Relaxed structures from a DFT study of BO adsorbed on Al/Ni-terminated NiAl(110)

They can include metastable forms and reference structures, such as a clean host or a free molecule. Learned potentials proposed many of the starting structures, and made any amorphous part.

A slab (Al32BNi32O), relaxed in rev-vdW-DF2 with the first 32 atoms held:
66
Lattice="9.9787 0 0 -3.3262 9.408 0 0 0 22.5" pbc="T T F"
Ni 0 0 6
Al 2.495 0 6
Ni 4.989 0 6
Al 7.484 0 6
Al -0.832 2.352 6
Ni 1.663 2.352 6
Al 4.158 2.352 6
Ni 6.652 2.352 6
Ni -1.663 4.704 6
Al 0.832 4.704 6
Ni 3.326 4.704 6
Al 5.821 4.704 6
Al -2.495 7.056 6
Ni 0 7.056 6
Al 2.495 7.056 6
Ni 4.989 7.056 6
Al 0.832 1.176 8.037
Ni 3.326 1.176 8.037
Al 5.821 1.176 8.037
Ni 8.316 1.176 8.037
Ni 0 3.528 8.037
Al 2.495 3.528 8.037
Ni 4.989 3.528 8.037
Al 7.484 3.528 8.037
Al -0.832 5.88 8.037
Ni 1.663 5.88 8.037
Al 4.158 5.88 8.037
Ni 6.653 5.88 8.037
Ni -1.663 8.232 8.037
Al 0.832 8.232 8.037
Ni 3.326 8.232 8.037
Al 5.821 8.232 8.037
Ni 4.987 0.007 10.033
Al 4.154 2.36 10.042
Ni 6.66 2.363 10.042
Al 9.143 2.355 10.015
Al 0.837 4.709 10.049
Ni 3.327 4.707 10.029
Ni 8.308 4.694 10.041
Ni -0.007 7.056 10.033
Ni 4.987 7.055 10.029
Al 7.475 7.057 10.042
Al 4.154 9.401 10.048
Ni 0.008 0.038 10.098
Ni 1.63 2.332 10.098
Al 5.812 4.71 10.052
Al 2.491 7.059 10.062
Al -0.827 9.405 10.058
Ni 3.373 1.184 11.963
Ni 8.285 1.248 11.962
Ni -0.078 3.531 11.963
Ni 4.979 3.537 11.975
Ni 1.659 5.88 11.979
Ni 6.64 5.887 11.975
Ni -1.655 8.185 11.963
Ni 3.325 8.237 11.979
Al 2.493 3.538 12.136
Al 5.811 8.231 12.136
Al 5.821 1.178 12.165
Al 7.435 3.562 12.201
Al -0.834 5.879 12.165
Al 4.147 5.888 12.168
Al 0.835 8.229 12.17
Al 0.997 1.06 12.383
B -0.66 2.227 13.379
O 0.226 1.606 14.09

A slab (Al32BNi32O), relaxed in rev-vdW-DF2 with the first 32 atoms held:
66
Lattice="9.9787 0 0 -3.3262 9.408 0 0 0 22.5" pbc="T T F"
Ni 0 0 6
Al 2.495 0 6
Ni 4.989 0 6
Al 7.484 0 6
Al -0.832 2.352 6
Ni 1.663 2.352 6
Al 4.158 2.352 6
Ni 6.652 2.352 6
Ni -1.663 4.704 6
Al 0.832 4.704 6
Ni 3.326 4.704 6
Al 5.821 4.704 6
Al -2.495 7.056 6
Ni 0 7.056 6
Al 2.495 7.056 6
Ni 4.989 7.056 6
Al 0.832 1.176 8.037
Ni 3.326 1.176 8.037
Al 5.821 1.176 8.037
Ni 8.316 1.176 8.037
Ni 0 3.528 8.037
Al 2.495 3.528 8.037
Ni 4.989 3.528 8.037
Al 7.484 3.528 8.037
Al -0.832 5.88 8.037
Ni 1.663 5.88 8.037
Al 4.158 5.88 8.037
Ni 6.653 5.88 8.037
Ni -1.663 8.232 8.037
Al 0.832 8.232 8.037
Ni 3.326 8.232 8.037
Al 5.821 8.232 8.037
Ni 0.002 0.001 10.029
Ni 4.997 0.001 10.033
Ni 1.662 2.349 10.028
Al 4.152 2.348 10.049
Ni 6.661 2.362 10.041
Al 0.835 4.696 10.041
Al 5.824 4.701 10.016
Ni 8.307 4.693 10.042
Ni 0.002 7.049 10.032
Al -2.492 7.063 10.049
Al 4.167 9.407 10.041
Al -0.823 2.345 10.052
Ni 3.36 4.725 10.099
Ni 4.981 7.018 10.097
Al 2.49 7.06 10.059
Al -0.827 9.405 10.062
Ni 3.331 1.177 11.98
Ni 8.328 1.168 11.976
Ni 0.01 3.518 11.975
Ni 5.067 3.526 11.965
Ni 6.682 5.804 11.963
Ni 1.615 5.871 11.962
Ni -1.662 8.227 11.979
Ni 3.319 8.28 11.963
Al 2.495 3.518 12.135
Al 5.831 8.232 12.136
Al 0.842 1.168 12.168
Al 5.823 1.178 12.166
Al 7.532 3.492 12.202
Al -0.831 5.877 12.164
Al 0.829 8.235 12.17
Al 3.993 5.997 12.38
B 5.649 4.837 13.381
O 4.752 5.447 14.089

A slab (Al32BNi32O), relaxed in rev-vdW-DF2 with the first 32 atoms held:
66
Lattice="9.9787 0 0 -3.3262 9.408 0 0 0 22.5" pbc="T T F"
Ni 0 0 6
Al 2.495 0 6
Ni 4.989 0 6
Al 7.484 0 6
Al -0.832 2.352 6
Ni 1.663 2.352 6
Al 4.158 2.352 6
Ni 6.652 2.352 6
Ni -1.663 4.704 6
Al 0.832 4.704 6
Ni 3.326 4.704 6
Al 5.821 4.704 6
Al -2.495 7.056 6
Ni 0 7.056 6
Al 2.495 7.056 6
Ni 4.989 7.056 6
Al 0.832 1.176 8.037
Ni 3.326 1.176 8.037
Al 5.821 1.176 8.037
Ni 8.316 1.176 8.037
Ni 0 3.528 8.037
Al 2.495 3.528 8.037
Ni 4.989 3.528 8.037
Al 7.484 3.528 8.037
Al -0.832 5.88 8.037
Ni 1.663 5.88 8.037
Al 4.158 5.88 8.037
Ni 6.653 5.88 8.037
Ni -1.663 8.232 8.037
Al 0.832 8.232 8.037
Ni 3.326 8.232 8.037
Al 5.821 8.232 8.037
Ni 0.001 0.004 10.034
Ni 1.66 2.369 10.046
Ni 6.655 2.355 10.034
Ni -1.647 4.707 10.046
Al 0.832 4.705 10.012
Ni 3.31 4.701 10.047
Ni 0.003 7.04 10.046
Ni 4.987 7.053 10.034
Ni 1.661 9.405 10.034
Al 2.494 0 10.05
Al 7.484 0 10.064
Al 4.167 2.346 10.055
Al -0.83 2.354 10.074
Al 5.821 4.704 10.05
Al 2.493 7.054 10.074
Al 7.475 7.063 10.054
Ni 3.332 1.154 11.976
Ni 8.316 1.176 11.987
Ni 5.012 3.53 11.976
Ni 0.059 3.61 12.008
Ni 1.606 5.798 12.008
Ni 6.63 5.878 11.976
Ni 3.326 8.231 11.986
Ni -1.669 8.254 11.976
Al 0.827 1.188 12.162
Al 5.827 1.171 12.171
Al 2.563 3.48 12.157
Al 7.497 3.527 12.162
Al -0.899 5.928 12.157
Al 4.146 5.881 12.162
Al 0.836 8.22 12.162
Al 5.815 8.236 12.171
B 0.831 4.701 13.579
O 0.832 4.702 14.818

A slab (Al32BNi32O), relaxed in rev-vdW-DF2 with the first 32 atoms held:
66
Lattice="9.9787 0 0 -3.3262 9.408 0 0 0 22.5" pbc="T T F"
Ni 0 0 6
Al 2.495 0 6
Ni 4.989 0 6
Al 7.484 0 6
Al -0.832 2.352 6
Ni 1.663 2.352 6
Al 4.158 2.352 6
Ni 6.652 2.352 6
Ni -1.663 4.704 6
Al 0.832 4.704 6
Ni 3.326 4.704 6
Al 5.821 4.704 6
Al -2.495 7.056 6
Ni 0 7.056 6
Al 2.495 7.056 6
Ni 4.989 7.056 6
Al 0.832 1.176 8.037
Ni 3.326 1.176 8.037
Al 5.821 1.176 8.037
Ni 8.316 1.176 8.037
Ni 0 3.528 8.037
Al 2.495 3.528 8.037
Ni 4.989 3.528 8.037
Al 7.484 3.528 8.037
Al -0.832 5.88 8.037
Ni 1.663 5.88 8.037
Al 4.158 5.88 8.037
Ni 6.653 5.88 8.037
Ni -1.663 8.232 8.037
Al 0.832 8.232 8.037
Ni 3.326 8.232 8.037
Al 5.821 8.232 8.037
Ni 4.986 -0.001 10.028
Al 7.475 0.001 10.041
Ni 9.971 0 10.032
Al 4.154 2.345 10.049
Ni 1.66 2.359 10.032
Al 0.827 4.713 10.041
Ni 3.333 4.715 10.041
Al 5.817 4.706 10.016
Ni 4.981 7.045 10.042
Al -2.49 7.062 10.049
Ni -0.001 7.06 10.029
Al 2.49 0.003 10.062
Al -0.827 2.349 10.059
Ni 6.66 2.39 10.098
Ni 8.281 4.684 10.098
Al 2.485 7.063 10.051
Ni 8.322 1.129 11.963
Ni 3.324 1.181 11.979
Ni 0.046 3.538 11.963
Ni 4.959 3.602 11.963
Ni 1.652 5.89 11.975
Ni 6.572 5.884 11.963
Ni -1.668 8.232 11.979
Ni 3.313 8.239 11.975
Al 5.81 1.175 12.136
Al -0.834 5.891 12.136
Al 0.834 1.174 12.17
Al 2.494 3.531 12.165
Al 4.107 5.915 12.201
Al 0.82 8.24 12.168
Al 5.818 8.232 12.165
Al 7.647 3.412 12.379
B 5.995 4.58 13.381
O 6.881 3.955 14.088

A slab (Al32BNi32O), relaxed in rev-vdW-DF2 with the first 32 atoms held:
66
Lattice="9.9787 0 0 -3.3262 9.408 0 0 0 22.5" pbc="T T F"
Ni 0 0 6
Al 2.495 0 6
Ni 4.989 0 6
Al 7.484 0 6
Al -0.832 2.352 6
Ni 1.663 2.352 6
Al 4.158 2.352 6
Ni 6.652 2.352 6
Ni -1.663 4.704 6
Al 0.832 4.704 6
Ni 3.326 4.704 6
Al 5.821 4.704 6
Al -2.495 7.056 6
Ni 0 7.056 6
Al 2.495 7.056 6
Ni 4.989 7.056 6
Al 0.832 1.176 8.037
Ni 3.326 1.176 8.037
Al 5.821 1.176 8.037
Ni 8.316 1.176 8.037
Ni 0 3.528 8.037
Al 2.495 3.528 8.037
Ni 4.989 3.528 8.037
Al 7.484 3.528 8.037
Al -0.832 5.88 8.037
Ni 1.663 5.88 8.037
Al 4.158 5.88 8.037
Ni 6.653 5.88 8.037
Ni -1.663 8.232 8.037
Al 0.832 8.232 8.037
Ni 3.326 8.232 8.037
Al 5.821 8.232 8.037
Ni -0.003 0.016 10.046
Ni 4.992 0.003 10.034
Ni 1.647 2.349 10.046
Al -0.832 2.352 10.012
Ni 6.669 2.355 10.046
Ni 3.324 4.701 10.034
Ni 8.319 4.688 10.046
Ni -0.002 7.053 10.034
Ni 4.991 7.06 10.034
Al 7.486 0.002 10.074
Al 4.158 2.352 10.05
Al 0.83 4.702 10.074
Al 5.812 4.71 10.055
Al -2.495 7.056 10.05
Al 2.495 7.056 10.064
Al -0.822 9.402 10.054
Ni 3.349 1.178 11.975
Ni 8.373 1.258 12.008
Ni -0.058 3.445 12.008
Ni 4.967 3.527 11.975
Ni 1.663 5.88 11.986
Ni 6.647 5.902 11.975
Ni -1.657 8.21 11.976
Ni 3.327 8.232 11.986
Al 0.899 1.128 12.157
Al 5.833 1.175 12.162
Al 2.482 3.529 12.162
Al 7.416 3.576 12.157
Al -0.827 5.868 12.162
Al 4.152 5.884 12.171
Al 0.838 8.228 12.171
Al 5.816 8.243 12.162
B -0.829 2.355 13.58
O 9.145 2.349 14.818
